Relaxed structures: amorphous SiO2/HfO2 with an oxide layer of 75% Tb and 25% Th

Each slab has the added oxide between SiO2 below and HfO2 above. Learned potentials melted, quenched and relaxed it. DFT then relaxed only its middle, for up to 12 steps.

A slab (Hf24O109Si24Tb6Th2), relaxed in r2SCAN:
165
Lattice="10.5 0 0 0 10.5 0 0 0 29" pbc="T T F"
O 7.79 6.24 5.098
O 4.939 6.402 5.15
O 10.41 6.859 5.088
O 6.233 4.165 5.323
O 9.533 4.225 5.428
O 2.525 7.428 5.473
O 0.733 9.463 5.459
O 2.498 0.951 5.638
O 10.414 1.648 5.745
O 7.831 2.153 5.72
Si 6.339 5.727 5.653
Si 9.263 5.832 5.681
Si 0.988 7.881 5.808
O 5.089 1.95 5.882
Si 1.001 0.464 6.086
Si 6.422 2.822 6.191
Si 9.294 2.764 6.154
Si 3.802 6.824 6.265
Si 3.625 1.691 6.55
O 2.949 3.075 7.036
O 4.55 7.909 7.23
O 3.467 5.588 7.298
O 6.349 5.993 7.26
O 9.305 6.053 7.305
O 0.857 7.606 7.411
O 1.061 4.887 7.648
O 0.977 0.293 7.692
O 7.126 8.416 7.735
O 3.947 0.714 7.783
O 9.174 3.035 7.778
O 6.599 3.22 7.778
Si 2.572 4.368 7.911
Si 0.24 6.236 8.041
Si 5.906 7.375 7.965
O 9.079 9.995 8.423
O 6.504 0.295 8.528
Si 7.905 3.385 8.755
Si 7.565 9.588 8.754
Si 4.975 0.54 8.98
Si 0.102 10.456 9.035
O 3.145 4.092 9.405
O 5.647 7.143 9.534
O 8.09 4.805 9.601
O 10.377 6.317 9.559
O 4.745 1.894 9.784
O 0.698 9.188 9.903
O 4.596 9.812 9.929
O 0.251 1.329 9.96
O 7.425 2.457 10.034
O 7.412 8.971 10.27
Si 3.798 3.018 10.452
O 0.68 4.021 10.63
Si 6.439 7.779 10.791
Si 0.334 5.582 10.918
Si 0.85 2.424 11.071
O 2.506 2.313 11.163
Si 8.066 5.238 11.191
Si 1.313 8.406 11.213
O 5.036 3.619 11.342
Si 6.519 2.813 11.389
O 1.34 6.758 11.389
O 2.878 8.689 11.391
O 7.221 6.575 11.498
Si 4.242 9.527 11.479
O 9.516 5.542 11.846
O 5.348 8.304 11.897
O 7.462 4.02 12.063
O 4.29 0.162 12.543
O 6.648 1.677 12.482
O 0.189 2.175 12.506
O 0.539 9.002 12.491
O 2.917 5.687 13.588
Tb 4.318 7.273 13.864
Tb 8.154 2.618 14.023
Si 0.863 8.698 14.064
Tb 1.169 1.666 14.442
O 0.212 7.202 14.403
O 2.431 8.469 14.404
Th 5.257 0.915 14.579
O 8.374 4.722 14.833
O 6.157 2.992 14.893
O 0.294 9.985 14.853
O 7.494 0.686 14.961
Hf 1.677 5.766 15.024
O 3.002 0.801 15.097
O 8.104 8.229 15.095
O 5.121 9.061 15.08
O 1.274 3.804 15.219
O 5.738 6.411 15.304
Hf 8.98 6.468 15.422
O 9.838 2.086 15.695
Tb 9.003 10.387 16.212
Tb 6.416 4.569 16.285
O 2.946 6.607 16.283
Hf 6.441 8.073 16.298
Tb 3.147 9.475 16.442
O 10.468 5.733 16.538
Hf 10.454 3.7 16.876
O 4.713 0.567 17.096
O 7.738 6.377 17.099
O 4.584 4.175 17.527
O 7.781 9.007 17.48
O 1.3 9.371 17.634
O 8.518 3.988 17.704
O 4.968 8.519 17.752
O 1.735 4.335 17.906
Hf 3.199 5.774 18.074
O 8.585 0.618 18.395
O 0.203 2.429 18.531
Hf 4.856 0.644 19.002
O 4.995 6.055 19.002
Hf 8.459 5.962 19.056
O 9.789 7.573 19.108
O 6.185 2.225 19.163
O 2.736 7.348 19.227
O 3.499 2.174 19.378
Th 8.489 2.507 19.427
Hf 5.072 3.898 19.446
Hf 1.099 8.582 19.356
Hf 8.348 9.237 19.355
Hf 1.79 3.145 19.524
O 7.112 7.453 19.63
Hf 5.066 7.937 19.618
O 6.961 4.654 19.934
O 3.507 9.87 19.895
O 6.455 9.991 19.945
O 3.147 4.658 20.005
O 9.928 4.759 19.952
O 10.225 9.974 20.054
O 1.456 3.467 21.608
O 4.954 3.466 21.608
O 8.454 3.466 21.609
O 1.453 8.716 21.609
O 4.955 8.716 21.611
O 8.454 8.716 21.611
O 1.456 0.742 21.804
O 4.957 0.741 21.804
O 8.454 0.74 21.809
O 1.458 5.992 21.801
O 4.954 5.991 21.805
O 8.456 5.989 21.808
Hf 3.206 4.877 22.093
Hf 6.704 4.878 22.093
Hf 10.206 4.878 22.092
Hf 3.205 10.128 22.093
Hf 6.705 10.127 22.098
Hf 10.205 10.127 22.096
Hf 1.456 2.214 23.191
Hf 4.956 2.212 23.192
Hf 8.455 2.212 23.193
Hf 1.457 7.462 23.191
Hf 4.955 7.462 23.194
Hf 8.456 7.462 23.194
O 3.207 1.065 23.618
O 6.704 1.065 23.622
O 10.206 1.065 23.618
O 3.205 3.505 23.564
O 6.701 3.504 23.564
O 10.206 3.504 23.562
O 3.206 6.314 23.62
O 6.704 6.315 23.618
O 10.208 6.312 23.617
O 3.201 8.755 23.563
O 6.705 8.755 23.569
O 10.205 8.752 23.566

A slab (Hf24O109Si24Tb6Th2), relaxed in r2SCAN:
165
Lattice="10.5 0 0 0 10.5 0 0 0 29" pbc="T T F"
O 8.519 3.264 5.125
O 7.074 5.351 5.054
O 4.987 6.878 5.214
O 9.658 9.838 5.246
O 0.181 1.954 5.394
O 0.359 4.674 5.406
O 10.15 7.222 5.417
O 5.812 2.971 5.493
O 3.707 4.437 5.529
O 2.232 6.563 5.484
O 7.643 7.976 5.495
Si 7.146 3.866 5.723
Si 6.57 6.749 5.705
Si 9.993 3.36 5.817
Si 3.713 6.039 5.877
Si 9.18 8.419 5.922
Si 0.029 0.477 6.045
Si 0.732 6.16 5.986
O 3.584 1.677 6.137
Si 4.358 3.107 6.226
O 1.559 10.446 6.254
Si 2.772 0.63 7.096
O 7.267 3.893 7.347
O 6.54 6.491 7.293
O 9.819 3.483 7.428
O 9.779 0.637 7.49
O 3.912 6.239 7.481
O 9.44 8.628 7.541
O 0.684 6.24 7.616
O 3.672 9.899 7.697
O 4.418 3.445 7.797
O 2.139 1.494 8.324
Si 8.556 4.02 8.302
Si 5.299 6.483 8.305
O 8.817 5.601 8.625
Si 9.726 9.904 8.566
O 6.028 10.353 8.781
Si 4.638 9.568 8.934
Si 10.297 6.123 8.966
O 4.99 7.95 9.043
Si 5.17 3.416 9.201
O 6.458 2.366 9.297
O 5.439 5.103 9.347
O 0.578 9.671 9.397
O 8.462 0.058 9.456
Si 6.995 0.811 9.676
O 8.865 3.329 9.771
Si 2.866 1.414 9.884
O 10.124 7.423 9.896
O 0.418 5.006 10.014
O 3.982 2.671 10.092
O 3.73 10.379 10.097
Si 0.696 8.468 10.504
O 2.119 7.746 10.702
Si 9.715 4.171 10.919
O 1.814 1.473 11.037
O 6.669 0.737 11.256
O 8.731 5.137 11.706
O 5.649 8.844 11.797
O 0.29 9.092 11.924
Th 2.186 5.416 11.971
O 0.194 3.578 12.079
Tb 3.566 8.791 12.062
Si 6.672 9.963 12.272
O 8.167 9.406 12.364
O 3.866 6.66 12.68
Si 9.652 9.8 12.856
O 9.857 0.85 12.992
O 3.424 0.325 13.068
Tb 1.264 1.831 13.121
O 0.833 6.241 13.248
O 2.845 3.609 13.263
O 6.101 0.052 13.739
Th 9.322 5.11 13.926
Si 4.62 0.708 14.045
O 7.829 7.175 13.985
Tb 5.714 6.263 14.098
O 4.925 2.302 14.242
O 9.845 9.047 14.309
O 7.279 4.522 14.462
Si 3.728 3.428 14.616
Si 8.734 8.017 15.007
O 1.103 0.398 15.105
O 0.395 3.87 15.068
O 4.493 4.703 15.113
O 5.264 7.958 15.272
O 4.242 0.148 15.526
O 8.601 1.818 15.694
O 2.81 2.61 15.717
O 9.62 6.834 15.701
Tb 6.73 2.878 15.835
O 7.96 9.203 15.834
Hf 9.77 0.367 16.138
Hf 5.999 9.514 16.176
Hf 2.468 0.584 16.518
Tb 1.133 7.446 16.488
Hf 1.192 3.706 16.829
O 6.25 0.917 17.149
O 10.287 9.048 17.064
O 2.545 9.1 17.12
O 0.673 1.697 17.249
O 1.987 5.558 17.19
O 6.46 4.111 17.536
O 6.055 8.982 18.011
O 10.03 3.989 18.111
O 9.268 0.381 18.211
O 2.755 3.521 18.372
O 2.978 0.643 18.488
O 0.514 7.193 18.665
Hf 9.815 2.112 19.036
Hf 9.75 8.957 18.977
Hf 6.383 0.478 19.108
Hf 2.834 5.497 19.122
O 3.744 7.295 19.06
O 8.495 7.28 19.099
Hf 2.921 9.124 19.128
O 7.725 2.082 19.427
Hf 6.358 3.645 19.353
Hf 9.784 5.691 19.373
O 5.062 2.027 19.55
Tb 6.375 7.691 19.683
Hf 2.961 2.153 19.762
O 4.586 4.696 19.927
O 1.06 9.519 19.882
O 7.834 9.628 19.941
O 0.986 2.104 20
O 8.034 4.728 19.963
O 1.111 4.97 20.012
O 4.708 9.747 19.974
O 2.819 0.78 21.562
O 6.324 0.777 21.562
O 9.821 0.78 21.565
O 2.818 6.031 21.564
O 6.323 6.027 21.559
O 9.824 6.028 21.559
O 2.822 3.501 21.759
O 6.322 3.499 21.752
O 9.823 3.5 21.761
O 6.323 8.749 21.755
O 2.821 8.752 21.761
O 9.821 8.751 21.756
Hf 1.072 4.616 22.047
Hf 4.572 4.615 22.043
Hf 8.072 4.614 22.042
Hf 1.07 9.867 22.048
Hf 4.572 9.864 22.044
Hf 8.072 9.866 22.046
Hf 2.822 2.028 23.148
Hf 6.322 2.029 23.145
Hf 2.821 7.279 23.149
Hf 6.322 7.277 23.145
Hf 9.821 7.278 23.145
Hf 9.821 2.029 23.151
O 1.071 0.734 23.523
O 4.571 0.732 23.517
O 8.072 0.734 23.521
O 1.069 5.983 23.522
O 4.574 5.981 23.517
O 8.073 5.983 23.515
O 1.072 3.177 23.575
O 4.573 3.174 23.57
O 8.068 3.176 23.572
O 1.069 8.426 23.573
O 4.572 8.423 23.572
O 8.07 8.425 23.572

A slab (Hf24O109Si24Tb6Th2), relaxed in r2SCAN:
165
Lattice="10.5 0 0 0 10.5 0 0 0 29" pbc="T T F"
O 1.726 0.815 5.077
O 8.563 4.352 5.131
O 8.873 7.211 5.21
O 9.904 9.843 5.198
O 4.494 1.259 5.276
O 7.326 1.817 5.401
O 9.898 2.016 5.435
O 2.766 3.223 5.458
Si 0.227 0.651 5.739
O 5.592 3.574 5.682
O 6.58 5.995 5.739
Si 2.967 1.622 5.769
Si 8.563 2.838 5.816
Si 8.208 5.837 5.787
Si 5.797 2.002 5.944
O 1.761 5.754 5.963
Si 9.53 8.482 6.026
Si 2.728 4.519 6.412
Si 5.654 4.928 6.548
O 0.451 7.987 6.58
O 4.114 5.325 6.673
Si 1.43 6.865 7.114
O 8.553 8.902 7.239
O 0.432 0.506 7.355
O 2.876 1.287 7.364
O 8.455 3.114 7.43
O 8.64 5.703 7.357
O 5.712 1.647 7.515
O 2.737 7.598 7.744
O 2.188 3.916 7.827
O 6.353 4.644 7.994
Si 7.969 4.474 8.204
Si 1.719 0.686 8.338
O 0.811 6.047 8.366
Si 8.082 9.222 8.737
O 6.681 10.021 8.657
Si 5.846 0.859 8.895
O 2.303 9.797 8.927
Si 1.477 4.747 9.069
Si 2.898 8.329 9.203
O 8.11 7.791 9.471
O 9.012 10.216 9.643
O 1.446 1.571 9.662
O 8.173 4.377 9.763
O 4.445 8.324 9.758
O 0.224 4.268 9.993
O 2.654 5.108 10.101
O 5.308 1.27 10.243
O 2.079 7.616 10.431
Si 9.368 4.661 10.803
Si 8.104 7.492 11.073
Si 1.522 0.952 11.182
Si 2.576 6.278 11.247
O 0.587 10.119 11.225
Si 9.482 10.114 11.2
Si 4.965 7.858 11.257
O 9.033 6.175 11.357
O 6.521 7.489 11.36
O 2.993 0.505 11.603
O 4.162 6.5 11.661
O 8.825 8.761 11.826
O 9.266 3.653 12.04
O 9.075 0.902 12.117
O 0.908 2.079 12.189
O 4.807 3.101 12.418
O 4.585 8.981 12.359
O 1.897 5.77 12.584
Si 9.847 2.281 12.665
Si 3.598 10.187 12.862
O 6.989 1.637 13.462
Si 5.469 2.117 13.45
Tb 3.507 4.434 13.491
O 4.557 0.705 13.699
O 2.421 9.631 13.786
O 7.139 6.807 13.954
O 9.649 2.324 14.24
Hf 8.245 0.599 14.68
Tb 9.04 6.409 14.946
O 6.7 9.722 14.919
O 5.128 2.76 14.965
O 2.041 3.94 15.016
O 4.392 5.625 15.108
O 0.436 7.674 15.166
O 10.256 0.081 15.352
Th 5.883 7.596 15.363
Hf 1.47 9.434 15.542
Tb 1.803 6.052 15.812
Tb 0.893 2.303 15.889
Tb 5.268 0.625 16.005
O 2.59 0.722 16.118
O 7.432 4.812 16.103
O 3.022 8.048 16.094
O 7.437 1.393 16.2
O 7.983 7.549 16.408
O 10.185 5.238 16.456
Th 5.428 4.247 16.694
O 9.842 2.64 17.576
O 5.119 6.648 17.559
O 4.75 2.163 17.673
Hf 8.761 4.408 17.664
O 4.414 9.796 17.768
O 1.773 9.574 17.927
O 1.899 2.541 17.954
O 2.1 6.295 17.964
O 6.969 9.63 18.005
O 9.588 9.627 18.058
Hf 3.026 0.888 18.24
Tb 8.398 0.995 18.215
Hf 3.225 8.011 18.161
Hf 8.336 8.065 18.304
O 7.23 3.111 18.386
O 7.655 5.949 18.657
O 9.986 4.565 19.343
O 5.191 4.47 19.407
O 9.997 7.618 19.433
Hf 0.601 2.747 19.464
Hf 5.858 6.358 19.474
Hf 0.474 9.648 19.529
Hf 5.684 2.5 19.568
Hf 0.874 6.087 19.574
Hf 5.708 9.722 19.555
O 4.6 7.983 19.707
O 4.485 0.875 19.816
O 9.997 1.031 19.76
O 1.93 0.821 19.963
O 7.05 0.937 20.018
O 1.977 7.967 19.987
O 7.149 8.055 20.03
O 1.913 4.379 20.099
O 0.788 2.684 21.659
O 6.038 2.684 21.666
O 0.786 6.185 21.661
O 6.036 6.186 21.666
O 0.786 9.683 21.66
O 6.035 9.685 21.666
O 3.317 2.685 21.859
O 8.565 2.685 21.863
O 3.315 6.184 21.86
O 8.563 6.188 21.864
O 3.314 9.685 21.86
O 8.563 9.686 21.863
Hf 2.203 0.935 22.143
Hf 2.204 4.433 22.144
Hf 7.454 4.436 22.15
Hf 2.202 7.934 22.144
Hf 7.452 0.936 22.151
Hf 7.45 7.936 22.153
Hf 4.789 2.683 23.25
Hf 10.041 2.685 23.247
Hf 4.786 6.183 23.25
Hf 10.039 6.185 23.247
Hf 10.039 9.684 23.247
Hf 4.786 9.684 23.25
O 0.834 0.936 23.615
O 6.083 0.934 23.623
O 0.835 4.433 23.615
O 6.083 4.434 23.62
O 0.834 7.935 23.618
O 6.082 7.935 23.625
O 3.641 0.935 23.673
O 8.894 0.936 23.676
O 3.642 4.435 23.674
O 8.895 4.437 23.675
O 3.641 7.935 23.672
O 8.894 7.937 23.676

A slab (Hf24O109Si24Tb6Th2), relaxed in r2SCAN:
165
Lattice="10.5 0 0 0 10.5 0 0 0 29" pbc="T T F"
O 9.453 1.031 5.092
O 2.692 1.472 5.104
O 0.976 9.902 5.084
O 3.265 4.152 5.327
O 9.105 8.671 5.291
O 3.424 9.337 5.277
O 4.354 6.725 5.35
O 8.498 3.562 5.473
Si 9.963 10.041 5.603
O 0.69 3.065 5.722
Si 2.359 10.477 5.699
O 5.934 4.643 5.762
O 8.193 6.123 5.817
Si 9.647 2.476 5.887
Si 2.338 2.895 5.854
Si 4.397 5.188 5.965
Si 4.208 8.184 6.097
Si 7.524 4.675 6.202
Si 8.807 7.499 6.424
O 5.645 8.907 6.376
O 9.979 10.101 7.226
O 2.252 0.192 7.331
O 10.143 7.243 7.287
O 9.347 2.107 7.45
O 2.799 2.696 7.411
O 3.961 5.355 7.533
O 3.351 7.867 7.45
O 7.769 8.031 7.531
O 7.481 0.161 7.577
Si 6.704 9.219 7.561
O 7.533 4.379 7.788
Si 9.003 0.622 8.007
Si 2.952 1.328 8.276
Si 3.072 6.487 8.286
O 1.5 6.109 8.419
O 4.458 0.77 8.539
Si 0.01 6.609 8.726
O 5.907 9.114 8.962
O 9.566 5.358 9.088
Si 8.205 4.5 9.248
O 9.202 0.605 9.614
O 2.208 1.658 9.66
O 3.765 6.641 9.733
Si 4.911 10.183 9.664
O 8.484 3.052 9.884
O 0.034 7.608 10.013
O 3.6 9.303 10.148
O 7.205 5.199 10.343
Si 9.173 1.831 10.69
Si 3.636 7.842 10.791
O 5.577 0.391 10.895
Si 1.796 2.187 11.139
O 0.148 2.275 11.203
O 2.224 7.469 11.542
Si 0.604 7.912 11.506
O 2.313 3.617 11.623
O 4.847 7.712 11.848
O 0.407 9.484 11.797
Si 7.344 4.785 11.911
O 2.212 0.955 12.128
O 8.415 1.545 12.087
O 6.463 3.547 12.438
O 8.874 4.665 12.383
Tb 6.292 1.121 12.665
O 0.117 6.914 12.673
Tb 2.093 5.38 12.837
O 6.788 6.125 12.863
Si 1.255 10.378 12.893
Si 5.29 6.815 13.103
O 4.342 5.544 13.362
O 0.279 0.816 13.833
Tb 9.524 2.796 13.751
O 2.115 9.337 13.758
O 4.782 2.219 13.874
O 0.479 4.422 14.035
O 6.569 10.1 14.2
Th 9.066 6.154 14.331
O 5.247 7.75 14.448
Tb 5.809 4.088 14.501
O 7.96 4.201 14.812
O 2.309 6.066 15.13
O 7.783 7.848 15.057
Si 6.458 8.789 15.102
Si 4.023 1.944 15.271
O 2.643 2.89 15.378
O 3.567 0.428 15.527
Tb 2.715 8.239 15.506
Tb 1.386 0.975 15.759
Hf 1.283 4.483 15.911
O 10.434 2.743 16.077
O 10.238 5.872 16.232
O 5.059 2.728 16.27
O 1.028 9.377 16.268
O 5.897 9.027 16.62
O 3.815 7.779 17.799
O 8.805 0.953 17.906
O 0.919 1.034 18.001
O 3.596 0.98 18.046
O 0.89 4.339 17.982
O 3.482 4.424 17.972
O 8.671 7.645 17.983
Th 10.064 9.496 17.962
O 8.819 4.341 18.059
O 6.022 4.487 18.113
O 0.935 7.569 18.145
O 6.077 0.965 18.169
Hf 9.968 2.622 18.216
Hf 4.839 9.831 18.162
Hf 9.971 6.033 18.341
Hf 4.806 2.678 18.354
Hf 4.615 6.012 18.446
Hf 7.512 0.893 19.544
Hf 2.202 0.897 19.568
Hf 2.119 4.326 19.61
Hf 7.451 4.348 19.568
Hf 2.214 7.888 19.605
O 3.311 9.593 19.615
Hf 7.537 7.852 19.673
O 8.566 2.602 19.813
O 3.315 2.661 19.843
O 5.991 9.374 19.798
O 8.538 9.607 19.798
O 3.29 6.109 19.896
O 8.553 6.073 19.936
O 5.991 6.329 19.91
O 0.747 2.647 19.984
O 6.042 2.681 20.035
O 0.831 9.593 19.976
O 0.733 5.965 20.058
O 1.902 0.857 21.689
O 7.153 0.856 21.69
O 1.902 4.35 21.687
O 7.151 4.353 21.692
O 1.9 7.855 21.684
O 7.15 7.854 21.689
O 4.624 0.851 21.878
O 9.874 0.859 21.885
O 4.623 4.348 21.883
O 9.872 4.354 21.883
O 4.622 7.85 21.881
O 9.873 7.855 21.885
Hf 0.492 2.607 22.173
Hf 5.742 2.601 22.172
Hf 0.487 6.104 22.168
Hf 5.738 6.1 22.172
Hf 0.488 9.607 22.171
Hf 5.739 9.602 22.171
Hf 3.156 0.85 23.272
Hf 8.405 0.856 23.276
Hf 3.153 4.348 23.273
Hf 8.404 4.353 23.276
Hf 3.151 7.849 23.27
Hf 8.401 7.853 23.275
O 1.861 2.605 23.648
O 7.11 2.604 23.648
O 1.857 6.105 23.64
O 7.106 6.107 23.647
O 1.858 9.601 23.644
O 7.108 9.604 23.647
O 4.303 2.597 23.697
O 9.553 2.607 23.701
O 4.298 6.098 23.696
O 9.549 6.103 23.697
O 4.3 9.6 23.694
O 9.55 9.606 23.696

A slab (Hf24O109Si24Tb6Th2), relaxed in r2SCAN:
165
Lattice="10.5 0 0 0 10.5 0 0 0 30" pbc="T T F"
O 9.097 1.572 5.464
O 8.231 4.339 5.553
O 7.171 6.848 5.555
O 8.261 9.441 5.61
O 0.413 10.182 5.854
Si 9.341 0.075 6.115
O 5.529 4.785 6.225
Si 7.1 5.345 6.235
Si 7.196 8.347 6.242
O 3.192 10.084 6.205
Si 8.939 3.014 6.256
O 5.653 8.899 6.26
O 5.599 0.946 6.439
O 2.897 3.779 6.678
O 10.487 3.394 6.767
Si 4.717 10.113 6.825
Si 1.708 10.411 6.837
O 1.726 1.472 7.276
O 7.702 2.66 7.28
Si 1.526 3.075 7.341
Si 4.393 4.19 7.283
Si 6.295 1.896 7.577
O 9.164 0.213 7.733
O 7.541 5.536 7.794
O 7.702 8.119 7.772
O 5.116 2.912 7.979
O 1.435 9.415 8.094
O 4.487 10.1 8.434
O 4.138 5.215 8.516
Si 7.386 6.855 8.738
O 6.744 0.899 8.768
O 1.603 3.578 8.874
Si 8.28 0.438 9.054
O 5.848 6.997 9.237
O 10.42 5.386 9.573
O 9.032 1.716 9.72
Si 1.352 9.199 9.7
Si 5.071 5.693 9.758
O 0.484 7.872 9.944
O 8.414 6.906 9.992
Si 4.259 9.915 10.007
Si 0.91 4.255 10.133
O 6.299 4.664 10.098
O 8.067 9.8 10.21
O 2.883 9.085 10.254
Si 9.987 6.7 10.424
O 0.636 10.391 10.533
O 4.205 0.895 10.697
O 5.481 9.143 10.695
O 0.11 3.266 11.13
O 2.023 4.849 11.095
O 4.298 6.021 11.133
Si 9.303 2.321 11.172
Si 6.892 9.614 11.37
Si 6.672 4.053 11.541
O 8.053 3.213 11.651
O 5.49 3.003 11.825
Si 5.146 1.441 11.902
O 6.534 0.608 11.969
O 10.046 6.432 12.008
Si 0.383 0.124 12.141
Si 3.095 5.524 12.096
O 9.647 1.192 12.27
O 7.235 8.564 12.505
O 1.742 0.844 12.704
O 6.803 5.122 12.728
O 2.268 6.701 12.839
O 0.081 9.32 12.987
Tb 8.234 6.778 13.205
O 4.304 1.395 13.273
O 3.357 4.454 13.253
Si 2.925 0.739 13.804
Tb 0.767 5.007 13.866
Tb 1.576 8.242 14.115
O 9.217 4.859 14.163
O 3.26 9.688 14.152
Tb 7.396 3.827 14.639
O 2.551 1.639 15.078
Tb 4.041 3.743 15.199
Th 5.111 8.394 15.229
O 5.792 5.258 15.307
O 7.751 7.253 15.336
O 0.354 6.839 15.358
O 6.176 10.194 15.39
O 5.888 2.474 15.556
O 3.128 7.343 15.587
O 1.871 4.335 15.705
O 9.913 2.858 16.486
Hf 5.407 0.894 16.725
O 7.877 4.518 16.73
Hf 9.164 7.142 16.655
Tb 1.469 2.265 16.856
O 4.186 9.777 17.047
Th 2.072 6.166 17.145
O 9.522 8.992 17.052
Hf 6.132 5.631 17.229
O 3.84 2.3 17.293
O 4.11 5.014 17.254
O 5.584 7.575 17.297
Si 9.278 4.015 17.369
O 10.219 5.352 17.593
O 7.817 6.707 18.248
O 1.289 0.605 18.384
O 6.171 0.264 18.458
O 0.942 7.828 18.502
O 1.903 3.973 18.608
O 5.971 4.12 18.725
Hf 10.233 9.732 18.748
Hf 3.98 3.527 18.784
Hf 4.874 8.893 18.769
O 9.067 3.525 18.939
O 8.993 0.777 18.987
O 3.592 7.187 19.001
O 3.393 9.57 19.938
Hf 7.46 0.314 20.035
Hf 0.34 4.238 19.977
O 8.813 8.987 20.033
O 3.709 2.079 20.06
Hf 2.103 7.796 20.135
Hf 2.26 0.769 20.165
Hf 7.433 4.084 20.159
Hf 7.976 7.183 20.227
O 6.25 9.031 20.405
O 9.074 5.501 20.473
O 6.777 2.236 20.601
O 0.854 2.387 20.64
O 6.439 5.839 20.642
O 1.226 5.915 20.591
O 0.942 9.491 20.605
O 2.287 0.559 22.265
O 7.538 0.567 22.271
O 2.289 4.063 22.266
O 7.539 4.057 22.271
O 2.288 7.561 22.27
O 7.538 7.561 22.27
O 5.011 0.563 22.46
O 10.259 0.561 22.46
O 5.011 4.061 22.464
O 10.261 4.063 22.462
O 5.012 7.561 22.465
O 10.259 7.562 22.464
Hf 0.875 2.312 22.746
Hf 6.128 2.312 22.757
Hf 0.876 5.813 22.752
Hf 6.125 5.81 22.754
Hf 0.876 9.312 22.75
Hf 6.125 9.313 22.752
Hf 3.539 0.56 23.85
Hf 8.791 0.561 23.855
Hf 3.539 4.059 23.852
Hf 8.791 4.06 23.855
Hf 3.54 7.56 23.854
Hf 8.79 7.561 23.854
O 2.245 2.312 24.22
O 7.496 2.314 24.234
O 2.245 5.812 24.227
O 7.496 5.813 24.227
O 2.245 9.315 24.225
O 7.495 9.315 24.225
O 4.686 2.309 24.279
O 9.939 2.31 24.275
O 4.687 5.81 24.278
O 9.937 5.811 24.278
O 4.686 9.311 24.276
O 9.937 9.312 24.278
